Relaxed structures from a DFT study of these cases:
- N on O's site with added H near the interface of amorphous Al2O3 on amorphous InGaZn4O7
- N on O's site near the interface of amorphous Al2O3 on amorphous InGaZn4O7

They can include metastable forms and reference structures, such as a clean host or a free molecule. Learned potentials proposed many of the starting structures, and made any amorphous part.

A periodic cell (Al52Ga11In11NO154Zn44, charge +2, net moment 1 μB), relaxed in r2SCAN:
273
Lattice="11 0 0 0 11 0 0 0 25.5228" pbc="T T T"
O 2.172 0.317 0.004
Al 3.616 1.347 0.04
Zn 3.565 4.404 0.04
Zn 0.55 1.338 0.169
O 5.572 3.982 0.157
Al 10.639 4.594 0.34
Zn 2.251 6.938 0.339
O 8.515 7.644 0.273
Zn 10.51 7.908 0.422
Zn 5.057 8.625 0.37
Ga 6.652 0.498 0.505
In 7.343 5.711 0.511
O 6.99 9.719 0.583
O 3.185 8.816 0.783
Zn 8.621 2.359 1.368
O 2.976 5.594 1.447
O 5.997 7.163 1.426
O 3.976 1.897 1.691
O 10.428 1.624 1.812
O 7.755 4.082 2.026
O 6.892 1.427 2.098
O 0.83 7.6 2.089
In 7.715 8.471 2.129
O 10.769 4.538 2.158
In 5.685 3.203 2.285
Zn 4.44 6.506 2.4
Zn 1.341 5.727 2.598
Zn 2.345 8.886 2.618
Zn 10.773 10.944 2.733
O 9.542 9.467 2.841
Ga 3.076 0.954 3.035
O 1.703 10.688 3.02
Zn 0.364 2.774 3.162
O 4.851 4.85 3.343
O 8.54 6.864 3.256
In 9.015 4.762 3.602
Zn 10.51 7.831 3.55
O 3.8 7.919 3.605
O 6.975 9.659 3.663
Zn 6.373 0.63 3.806
O 2.187 2.44 3.789
O 4.457 10.988 3.76
O 1.978 5.46 4.449
Zn 5.215 9.051 4.397
O 5.464 2.467 4.471
Ga 8.72 10.123 4.529
O 10.357 0.211 4.742
O 10.251 3.349 4.719
In 3.435 3.841 4.7
O 0.978 8.402 4.807
Zn 5.708 5.758 4.852
O 7.544 4.971 5.134
Zn 2.631 7.3 5.079
O 10.04 6.268 5.186
Ga 8.166 7.007 5.17
Zn 1.096 10.357 5.204
O 7.754 0.534 5.363
O 6.366 7.421 5.474
Zn 4.456 0.729 5.618
O 9.012 8.654 5.599
In 0.424 4.837 5.788
Zn 9.509 1.641 5.875
O 2.599 0.332 6.08
O 4.699 4.631 6.146
In 6.557 3.319 6.194
O 5.085 9.865 6.181
In 10.808 7.976 6.582
O 1.875 3.58 6.658
O 3.409 7.76 6.779
Zn 6.707 10.828 6.87
Zn 1.603 1.643 6.952
O 5.553 1.547 7.136
O 8.345 2.601 7.234
Zn 5.486 8.189 7.181
Zn 3.055 9.679 7.245
O 0.946 9.538 7.328
O 0.834 6.241 7.412
O 10.804 1.408 7.513
O 9.05 7.473 7.888
Zn 4.682 5.091 8.018
N 8.904 6.123 8.138
Zn 2.543 6.904 8.236
O 6.333 4.103 8.327
O 6.703 9.636 8.384
Zn 9.861 2.741 8.524
Ga 1.979 3.834 8.511
Zn 4.258 1.23 8.562
O 5.503 6.808 8.552
Zn 0.204 10.778 8.565
Zn 6.971 2.328 8.752
O 2.57 2.132 8.903
Zn 7.176 5.748 8.882
Zn 10.63 5.776 8.927
O 3.871 10.355 8.912
O 3.101 5.104 9.164
O 0.286 3.943 9.335
In 8.201 8.755 9.475
O 9.608 10.267 9.617
O 2.491 7.701 9.937
O 5.731 1.389 9.972
Zn 5.661 10.295 10.043
O 8.62 2.222 10.063
O 1.2 10.968 10.244
O 10.571 6.97 10.425
Zn 5.422 7.314 10.406
O 7.485 7.078 10.47
Ga 8.67 0.469 10.748
In 2.878 9.64 10.67
In 2.135 1.7 10.991
O 7.357 10.255 11.142
Zn 3.475 5.085 11.247
Ga 1.207 7.259 11.153
O 4.817 8.921 11.278
Ga 5.346 2.43 11.428
Ga 8.294 3.469 11.441
O 6.536 3.878 11.391
Zn 0.361 4.406 11.389
Zn 10.832 10.01 11.406
O 3.675 3.171 11.527
O 9.482 4.814 11.682
Zn 8.993 6.923 11.728
O 3.496 0.337 11.817
O 4.917 6.163 11.95
O 9.824 0.484 12.141
O 1.715 5.698 12.071
O 1.242 8.851 12.058
O 0.711 2.678 12.156
O 9.417 8.686 12.562
Zn 6.414 5.326 12.807
O 8.393 2.476 13.004
Zn 4.73 7.875 13
Zn 7.755 9.612 12.986
O 5.617 1.562 13.138
Ga 10.21 1.98 13.194
Al 4.099 0.489 13.439
O 8.021 6.226 13.554
Zn 0.002 8.584 13.668
Zn 9.668 5.272 13.752
O 2.99 7.497 13.855
Al 1.985 6.032 14.026
Zn 4.294 3.24 14.106
O 0.171 6.646 14.146
O 6.391 8.338 14.059
Ga 7.013 2.341 14.215
Zn 1.601 2.646 14.164
O 2.707 4.386 14.224
O 3.205 1.62 14.339
O 6.168 4.049 14.332
O 4.226 9.927 14.326
O 0.25 1.197 14.416
O 10.453 3.679 14.354
O 7.211 10.67 14.566
O 1.225 9.579 14.846
Al 7.591 7.3 14.946
Al 2.844 8.868 14.947
Al 5.804 9.754 15.237
Al 0.359 10.953 15.575
O 7.765 1.863 15.818
O 9.103 7.777 15.792
O 1.732 5.976 15.92
O 9.69 10.385 15.94
Al 8.111 0.155 15.997
O 4.299 5.683 15.986
Al 0.098 6.718 15.998
Al 10.719 3.742 16.091
Al 2.905 4.441 16.138
Al 5.862 4.772 16.066
O 1.453 3.227 16.237
O 4.586 3.236 16.164
O 6.782 6.372 16.174
O 5.327 0.143 16.534
O 10.059 5.383 16.53
O 3.176 8.367 16.591
O 6.429 8.898 16.668
O 7.36 4.147 16.989
Al 9.718 8.936 16.975
O 0.863 0.508 17.082
Al 4.819 1.764 17.11
O 0.317 8.163 17.064
O 9.817 2.849 17.242
Al 3.516 6.486 17.415
Al 1.588 1.973 17.525
Al 8.547 5.327 17.54
Al 7.925 2.52 17.558
O 7.722 0.003 17.74
Al 6.418 7.44 17.767
Al 1.903 8.623 17.835
O 3.259 1.509 17.922
O 3.018 4.729 17.907
Al 6.071 10.233 17.971
O 6.14 2.314 18.217
O 5.037 6.505 18.406
O 7.787 6.589 18.527
O 2.419 7.177 18.631
O 9.457 9.414 18.665
O 2.205 10.014 18.835
O 1.07 2.925 18.915
O 5.928 8.792 19.035
O 8.762 1.891 19.116
Al 10.181 3.051 19.109
O 9.166 4.561 19.093
Al 3.307 0.327 19.245
O 5.068 0.109 19.316
Al 8.924 0.126 19.254
Al 2.476 4.172 19.462
Al 5.713 3.089 19.726
O 3.907 3.099 20.076
O 6.442 4.681 20.057
O 1.114 5.272 20.073
Al 8.17 5.611 20.143
Al 5.178 5.921 20.071
O 0.707 8.39 20.139
Al 9.981 8.498 20.067
O 10.658 0.229 20.264
Al 2 6.944 20.333
Al 1.171 10.123 20.419
O 9.296 6.995 20.461
Al 5 8.648 20.547
O 3.552 5.577 20.627
O 7.733 10.778 20.566
O 2.428 0.416 20.791
Al 6.082 0.333 20.854
O 10.516 3.001 20.952
O 3.275 8.341 20.973
O 5.855 2.05 21.148
O 5.835 7.167 21.164
Al 0.558 4.331 21.426
Al 10.73 1.398 21.68
O 9.508 9.171 21.662
O 5.278 9.972 21.661
Al 4.182 2.613 21.824
O 8.374 5.52 22.012
O 2.18 3.733 22.051
O 1.806 6.629 22.138
Al 9.011 7.272 22.193
Al 8.373 10.447 22.245
O 0.939 10.049 22.362
O 9.224 1.082 22.536
Al 3.265 5.336 22.495
Al 2.33 0.303 22.588
Al 2.94 8.072 22.743
O 3.932 1.139 22.787
O 4.672 4.063 22.779
O 6.819 0.302 23.007
O 1.046 1.6 22.967
O 10.786 4.785 22.973
Al 5.938 7.233 23.039
O 7.62 7.905 23.027
O 4.181 6.835 23.143
Al 8.955 4.545 23.317
O 10.409 7.473 23.294
O 7.537 3.351 23.366
Al 10.596 9.294 23.373
Al 5.054 10.56 23.389
Al 7.887 1.636 23.54
O 3.243 9.838 23.501
Al 0.8 6.346 23.657
Al 1.637 3.267 23.787
Al 6.012 4.181 23.911
O 8.938 9.901 23.927
O 2.272 5.093 24.091
O 6.48 5.852 24.094
O 5.743 8.85 24.101
O 1.91 7.862 24.225
Al 7.684 8.835 24.583
O 3.031 2.749 24.768
Al 2.104 9.564 25.017
O 5.048 0.409 25.095
O 0.396 3.182 25.133
O 9.03 4.721 25.106
O 0.279 9.541 25.091
O 8.017 1.476 25.269
O 0.324 6.144 25.432

A periodic cell (Al52Ga11In11NO154Zn44, charge +1), relaxed in r2SCAN:
273
Lattice="11 0 0 0 11 0 0 0 25.5228" pbc="T T T"
O 2.174 0.307 0.026
Zn 3.564 4.367 0.043
Al 3.611 1.345 0.058
Zn 0.543 1.309 0.209
O 5.505 3.876 0.164
O 8.571 7.771 0.197
Al 10.685 4.57 0.348
Zn 2.311 6.92 0.32
Zn 5.095 8.639 0.403
Ga 6.641 0.501 0.49
Zn 10.531 7.884 0.451
O 7.007 9.733 0.624
In 7.574 5.826 0.658
O 3.202 8.81 0.782
Zn 8.621 2.306 1.403
O 3.015 5.585 1.449
O 6.021 7.2 1.45
O 3.946 1.89 1.708
O 10.413 1.529 1.843
O 7.745 3.973 2.037
O 6.852 1.397 2.089
O 10.852 4.456 2.142
O 0.844 7.595 2.115
In 7.751 8.436 2.172
In 5.675 3.2 2.267
Zn 4.49 6.487 2.401
O 8.71 6.578 2.541
Zn 1.363 5.695 2.559
Zn 2.347 8.875 2.602
Zn 10.737 10.879 2.828
Ga 3.06 0.951 3.062
O 9.53 9.341 3.098
O 1.691 10.662 3.058
Zn 0.351 2.755 3.162
O 4.915 4.865 3.378
In 8.965 4.787 3.591
Zn 10.494 7.647 3.568
O 3.798 7.896 3.6
O 6.963 9.549 3.735
O 4.448 10.931 3.716
Zn 6.343 0.578 3.751
O 2.169 2.435 3.801
O 1.974 5.464 4.431
Zn 5.146 9.079 4.362
O 5.308 2.431 4.482
Ga 8.657 10.14 4.635
O 10.237 3.365 4.714
In 3.449 3.833 4.708
O 10.354 0.201 4.798
Zn 5.814 5.735 4.885
O 0.951 8.396 4.855
O 9.921 6.294 5.036
Zn 2.638 7.275 5.061
O 7.678 0.658 5.221
O 7.574 4.784 5.202
Zn 1.137 10.391 5.211
Zn 4.508 0.732 5.596
In 0.389 4.864 5.732
O 6.597 7.213 5.751
Zn 9.502 1.657 5.866
O 2.651 0.388 6.036
In 6.521 3.194 6.201
O 4.712 4.608 6.157
Ga 8.285 6.474 6.179
O 5.102 9.805 6.169
O 8.567 9.482 6.391
O 1.847 3.617 6.637
In 0.054 8.061 6.719
O 3.385 7.758 6.764
Zn 1.617 1.667 6.913
Zn 6.782 10.712 6.86
N 8.965 8.207 7
O 5.569 1.458 7.15
O 8.299 2.46 7.249
Zn 5.51 8.127 7.183
Zn 3.143 9.714 7.245
O 0.801 6.204 7.398
O 1.077 9.7 7.369
O 10.826 1.486 7.514
O 8.807 5.598 7.777
Zn 4.691 5.014 8.038
Zn 2.617 6.841 8.225
O 6.323 4.026 8.347
Zn 9.798 2.816 8.478
Ga 1.899 3.866 8.489
O 6.644 9.601 8.484
Zn 4.238 1.248 8.566
O 5.489 6.737 8.56
Zn 0.169 10.879 8.588
Zn 6.972 2.251 8.766
Zn 10.389 5.851 8.811
O 2.547 2.18 8.903
Zn 7.214 5.654 8.896
O 3.874 10.381 8.933
In 8.378 8.635 9.045
O 3.077 5.09 9.161
O 0.203 4.04 9.287
O 9.564 10.263 9.633
O 2.406 7.744 9.854
O 5.679 1.417 9.977
O 8.628 2.23 10.073
Zn 5.7 10.291 10.094
O 7.58 7.1 10.266
O 10.464 7.103 10.252
O 1.19 10.995 10.256
Zn 5.513 7.353 10.37
In 2.866 9.643 10.652
Ga 8.626 0.459 10.767
In 2.151 1.716 10.987
Ga 1.116 7.274 11.039
Zn 3.465 5.118 11.232
Zn 0.339 4.408 11.31
O 4.793 8.894 11.267
O 7.228 10.482 11.326
Ga 5.35 2.455 11.432
Ga 8.306 3.489 11.423
O 6.546 3.897 11.402
Zn 10.802 10.021 11.372
O 3.676 3.201 11.555
O 9.471 4.875 11.634
Zn 8.942 7.016 11.668
O 3.478 0.332 11.836
O 4.94 6.181 11.914
O 1.658 5.74 12.001
O 1.192 8.829 12.009
O 9.831 0.502 12.132
O 0.71 2.709 12.132
O 9.386 8.707 12.578
Zn 6.406 5.334 12.811
O 8.411 2.534 13.016
Zn 4.724 7.878 12.982
Zn 7.736 9.659 12.997
O 5.596 1.615 13.168
Ga 10.217 1.995 13.166
Al 4.086 0.514 13.45
O 8.011 6.26 13.526
Zn -0.001 8.612 13.639
Zn 9.669 5.307 13.688
O 2.981 7.519 13.838
Al 1.958 6.064 13.989
Zn 1.592 2.697 14.136
Zn 4.291 3.257 14.095
O 0.158 6.68 14.126
O 6.37 8.352 14.075
Ga 7.022 2.373 14.215
O 2.715 4.432 14.193
O 3.18 1.646 14.342
O 10.48 3.738 14.331
O 6.178 4.08 14.343
O 4.217 9.955 14.342
O 0.238 1.246 14.423
O 7.202 10.682 14.602
O 1.224 9.606 14.823
Al 7.591 7.32 14.933
Al 2.841 8.884 14.938
Al 5.793 9.768 15.252
Al 0.367 10.984 15.559
O 7.771 1.886 15.823
O 9.101 7.808 15.788
O 1.713 5.991 15.89
O 9.701 10.418 15.949
Al 8.115 0.177 16.008
O 4.306 5.714 15.991
Al 0.086 6.745 15.976
Al 10.727 3.784 16.071
Al 2.897 4.487 16.119
Al 5.867 4.794 16.065
O 1.463 3.262 16.223
O 4.593 3.26 16.159
O 6.804 6.391 16.18
O 10.056 5.416 16.529
O 5.321 0.161 16.553
O 3.172 8.377 16.584
O 6.4 8.909 16.688
O 7.363 4.171 16.994
Al 9.727 8.961 16.97
O 0.891 0.532 17.062
Al 4.828 1.79 17.111
O 0.323 8.182 17.054
O 9.832 2.885 17.226
Al 3.542 6.505 17.432
Al 1.606 2.002 17.504
Al 8.548 5.356 17.538
Al 7.941 2.552 17.553
O 7.726 0.002 17.746
Al 6.43 7.459 17.781
Al 1.907 8.633 17.832
O 3.272 1.536 17.929
O 3.022 4.754 17.9
Al 6.068 10.247 17.986
O 6.154 2.333 18.217
O 5.056 6.515 18.424
O 7.8 6.612 18.541
O 2.437 7.196 18.638
O 9.471 9.422 18.666
O 2.208 10.027 18.828
O 1.087 2.945 18.899
O 8.787 1.902 19.093
Al 10.201 3.074 19.093
O 9.172 4.576 19.088
O 5.944 8.805 19.061
Al 8.931 0.137 19.249
Al 3.312 0.34 19.242
O 5.074 0.129 19.329
Al 2.494 4.186 19.459
Al 5.731 3.103 19.729
O 3.929 3.121 20.087
O 6.464 4.693 20.06
O 1.135 5.287 20.075
Al 5.2 5.931 20.093
O 0.721 8.399 20.139
Al 9.993 8.499 20.066
Al 8.186 5.62 20.154
O 10.663 0.241 20.26
Al 2.024 6.955 20.343
Al 1.174 10.133 20.419
O 9.323 6.991 20.471
O 3.572 5.59 20.638
Al 5.028 8.647 20.576
O 7.739 10.802 20.56
O 2.432 0.42 20.784
Al 6.089 0.35 20.872
O 10.539 3.023 20.933
O 3.297 8.343 20.985
O 5.882 2.073 21.153
O 5.855 7.166 21.196
Al 0.578 4.349 21.429
Al 10.735 1.422 21.666
O 9.51 9.181 21.65
O 5.291 9.982 21.671
Al 4.221 2.642 21.845
O 8.373 5.541 22.031
O 2.199 3.746 22.055
O 1.828 6.632 22.148
Al 9.018 7.294 22.199
Al 8.393 10.478 22.233
O 0.947 10.053 22.361
O 9.223 1.126 22.515
Al 3.288 5.339 22.516
Al 2.341 0.312 22.578
O 3.948 1.146 22.765
O 4.711 4.09 22.812
Al 2.963 8.076 22.755
O 1.054 1.605 22.938
O 6.826 0.324 23.002
O 10.796 4.794 22.973
O 7.63 7.934 23.029
Al 5.97 7.226 23.1
O 4.205 6.839 23.171
Al 8.958 4.572 23.343
O 10.427 7.484 23.288
O 7.549 3.379 23.404
Al 10.61 9.305 23.385
Al 5.059 10.568 23.394
Al 7.894 1.66 23.547
O 3.249 9.847 23.502
Al 0.811 6.35 23.664
Al 1.633 3.25 23.78
O 8.959 9.95 23.903
Al 6.035 4.216 24.001
O 2.283 5.088 24.1
O 5.758 8.877 24.119
O 6.525 5.881 24.224
O 1.925 7.864 24.229
Al 7.703 8.893 24.58
O 3.013 2.72 24.754
Al 2.115 9.563 25.026
O 5.037 0.411 25.091
O 0.391 3.143 25.119
O 9.081 4.736 25.125
O 0.291 9.536 25.101
O 8.027 1.464 25.271
O 0.36 6.134 25.442

A periodic cell (Al52Ga11In11NO154Zn44, charge +1), relaxed in r2SCAN:
273
Lattice="11 0 0 0 11 0 0 0 25.5228" pbc="T T T"
O 2.169 0.314 0.001
Al 3.608 1.348 0.04
Zn 3.554 4.384 0.034
Zn 0.541 1.317 0.184
O 5.503 3.891 0.162
O 8.55 7.751 0.165
Al 10.669 4.575 0.336
Zn 2.252 6.954 0.351
Zn 10.505 7.903 0.445
Zn 5.07 8.627 0.374
Ga 6.63 0.496 0.495
O 6.989 9.728 0.578
In 7.538 5.819 0.658
O 3.189 8.827 0.779
Zn 8.62 2.295 1.39
O 2.987 5.592 1.428
O 5.981 7.198 1.427
O 3.949 1.88 1.695
O 10.421 1.547 1.825
O 7.74 3.95 2.034
O 6.859 1.377 2.102
O 10.835 4.463 2.134
O 0.854 7.595 2.09
In 7.735 8.454 2.115
In 5.676 3.179 2.256
Zn 4.451 6.492 2.383
Zn 1.35 5.699 2.562
O 8.601 6.579 2.556
Zn 2.357 8.875 2.615
Zn 10.74 10.88 2.778
O 9.545 9.362 2.915
Ga 3.061 0.934 3.041
O 1.686 10.662 3.049
Zn 0.351 2.754 3.15
O 4.835 4.819 3.334
In 8.978 4.775 3.556
Zn 10.503 7.713 3.553
O 3.789 7.894 3.61
O 6.97 9.61 3.659
O 4.448 10.953 3.738
Zn 6.366 0.573 3.792
O 2.171 2.421 3.791
O 1.983 5.461 4.414
Zn 5.206 9.027 4.399
O 5.415 2.433 4.497
Ga 8.68 10.029 4.58
O 10.22 3.341 4.704
In 3.415 3.828 4.71
O 10.321 0.145 4.778
Zn 5.673 5.768 4.809
O 0.941 8.385 4.848
O 9.957 6.258 4.939
O 7.509 4.982 5.12
Zn 2.603 7.295 5.081
Zn 1.112 10.358 5.203
O 7.727 0.491 5.359
O 6.323 7.407 5.476
Zn 4.467 0.771 5.588
In 0.393 4.869 5.702
Ga 8.125 6.848 5.66
O 8.931 8.576 5.672
Zn 9.486 1.622 5.849
O 2.613 0.388 6.055
In 6.536 3.324 6.175
O 4.696 4.628 6.154
O 5.065 9.889 6.175
O 1.857 3.6 6.603
In 10.813 8.066 6.636
O 3.397 7.797 6.766
Zn 1.575 1.682 6.903
Zn 6.673 10.842 6.879
O 5.545 1.576 7.174
O 8.315 2.595 7.191
Zn 5.439 8.183 7.163
Zn 3.075 9.729 7.223
O 0.897 6.207 7.305
O 0.991 9.63 7.323
O 10.787 1.457 7.501
O 8.432 6.42 7.475
Zn 4.693 5.08 8.035
N 9.429 7.326 8.138
Zn 2.583 6.902 8.223
O 6.402 4.161 8.324
O 6.712 9.618 8.369
Zn 9.815 2.809 8.474
Ga 1.886 3.914 8.453
Zn 4.198 1.292 8.571
O 5.442 6.83 8.565
Zn 0.221 10.856 8.565
Zn 6.939 2.339 8.739
O 2.51 2.22 8.908
Zn 7.185 5.814 8.884
Zn 10.66 6.042 8.893
O 3.89 10.401 8.897
O 0.156 4.106 9.202
O 3.082 5.111 9.159
In 8.305 8.721 9.299
O 9.648 10.284 9.618
O 2.435 7.777 9.887
O 5.699 1.397 9.965
O 8.587 2.214 10.029
Zn 5.699 10.298 10.017
O 1.215 0.018 10.245
O 7.534 7.048 10.397
Zn 5.469 7.35 10.41
In 2.892 9.701 10.64
Ga 8.681 0.461 10.727
O 10.746 6.649 10.717
In 2.099 1.771 10.999
O 7.361 10.275 11.14
Zn 3.53 5.073 11.249
Zn 0.273 4.593 11.319
Ga 1.358 7.269 11.261
O 4.812 8.943 11.271
Ga 5.318 2.388 11.448
Ga 8.24 3.415 11.435
O 6.489 3.844 11.418
Zn 10.858 10.035 11.402
O 3.671 3.175 11.564
O 9.366 4.776 11.742
Zn 8.988 6.929 11.724
O 3.478 0.388 11.823
O 4.962 6.186 11.946
O 9.862 0.528 12.1
O 0.667 2.823 12.093
O 1.853 5.705 12.145
O 1.279 8.899 12.076
O 9.433 8.7 12.539
Zn 6.442 5.319 12.808
O 8.381 2.433 13.008
Zn 4.743 7.893 12.994
Zn 7.762 9.631 12.966
O 5.6 1.557 13.172
Ga 10.228 2.034 13.151
Al 4.069 0.505 13.451
O 8.021 6.263 13.568
Zn 0.007 8.583 13.664
Zn 9.658 5.281 13.75
O 3.021 7.517 13.876
Al 2.037 6.034 14.04
Zn 4.312 3.233 14.117
O 6.393 8.367 14.058
Ga 7.017 2.331 14.227
Zn 1.601 2.699 14.153
O 0.202 6.65 14.16
O 0.286 1.217 14.348
O 6.188 4.052 14.345
O 2.741 4.385 14.266
O 4.226 9.95 14.336
O 3.185 1.634 14.362
O 10.447 3.694 14.372
O 7.23 10.683 14.571
O 1.232 9.592 14.841
Al 7.588 7.333 14.954
Al 2.854 8.889 14.958
Al 5.81 9.779 15.237
Al 0.382 10.993 15.536
O 7.774 1.875 15.835
O 9.094 7.824 15.79
O 1.773 5.992 15.943
O 9.718 10.421 15.93
Al 8.13 0.169 15.998
O 4.322 5.689 16.005
Al 0.142 6.723 16.005
Al 10.731 3.769 16.102
Al 5.884 4.783 16.068
O 4.603 3.242 16.176
Al 2.937 4.435 16.161
O 6.799 6.388 16.183
O 1.46 3.251 16.25
O 5.34 0.16 16.538
O 10.078 5.413 16.544
O 3.186 8.387 16.6
O 6.405 8.904 16.67
O 0.884 0.538 17.047
O 7.378 4.167 16.993
Al 9.745 8.967 16.96
Al 4.835 1.774 17.125
O 0.333 8.175 17.058
O 9.83 2.873 17.247
Al 3.523 6.49 17.423
Al 1.604 1.992 17.529
Al 8.558 5.352 17.547
Al 7.943 2.544 17.562
O 7.738 10.988 17.736
Al 6.421 7.452 17.776
Al 1.914 8.634 17.841
O 3.273 1.524 17.932
O 3.041 4.728 17.93
Al 6.079 10.239 17.976
O 6.161 2.327 18.221
O 5.042 6.52 18.42
O 7.792 6.605 18.539
O 2.427 7.184 18.634
O 9.485 9.422 18.657
O 2.205 10.034 18.828
O 1.084 2.93 18.924
O 5.945 8.802 19.048
O 8.777 1.895 19.105
Al 10.195 3.064 19.111
O 9.168 4.571 19.096
Al 8.938 0.131 19.247
O 5.082 0.129 19.315
Al 3.319 0.335 19.25
Al 2.496 4.179 19.493
Al 5.732 3.095 19.732
O 3.932 3.099 20.099
O 6.454 4.688 20.055
O 1.119 5.288 20.07
Al 5.185 5.923 20.081
O 0.722 8.4 20.132
Al 9.994 8.493 20.057
Al 8.175 5.619 20.154
O 10.665 0.248 20.257
Al 2.011 6.952 20.339
Al 1.171 10.136 20.42
O 9.324 6.986 20.463
O 3.56 5.572 20.632
Al 5.022 8.638 20.562
O 7.74 10.787 20.55
O 2.436 0.415 20.787
Al 6.095 0.339 20.865
O 10.521 3.024 20.946
O 3.293 8.332 20.976
O 5.894 2.063 21.154
O 5.845 7.157 21.18
Al 0.554 4.36 21.429
O 9.513 9.18 21.637
Al 10.73 1.421 21.671
O 5.279 9.979 21.653
Al 4.238 2.626 21.848
O 2.175 3.753 22.042
O 8.358 5.544 22.025
O 1.818 6.632 22.141
Al 9.015 7.293 22.189
Al 8.391 10.469 22.224
O 0.94 10.058 22.355
O 9.216 1.118 22.512
Al 3.272 5.331 22.51
Al 2.337 0.31 22.58
Al 2.958 8.068 22.75
O 3.947 1.14 22.769
O 4.701 4.081 22.809
O 1.052 1.605 22.939
O 6.821 0.312 22.987
O 10.773 4.806 22.97
O 7.617 7.942 22.997
Al 5.96 7.219 23.08
O 4.197 6.826 23.157
Al 8.939 4.576 23.343
O 10.421 7.487 23.278
O 7.538 3.373 23.394
Al 10.605 9.304 23.377
Al 5.054 10.558 23.384
Al 7.883 1.653 23.538
O 3.243 9.842 23.491
Al 0.803 6.353 23.662
Al 1.629 3.256 23.772
O 8.954 9.942 23.892
Al 6.027 4.215 23.994
O 2.265 5.085 24.089
O 5.74 8.864 24.093
O 6.523 5.879 24.203
O 1.92 7.863 24.224
Al 7.689 8.885 24.553
O 3.01 2.73 24.749
Al 2.107 9.566 25.016
O 5.034 0.411 25.08
O 0.382 3.151 25.107
O 9.057 4.73 25.126
O 0.285 9.542 25.09
O 8.008 1.461 25.264
O 0.333 6.143 25.433
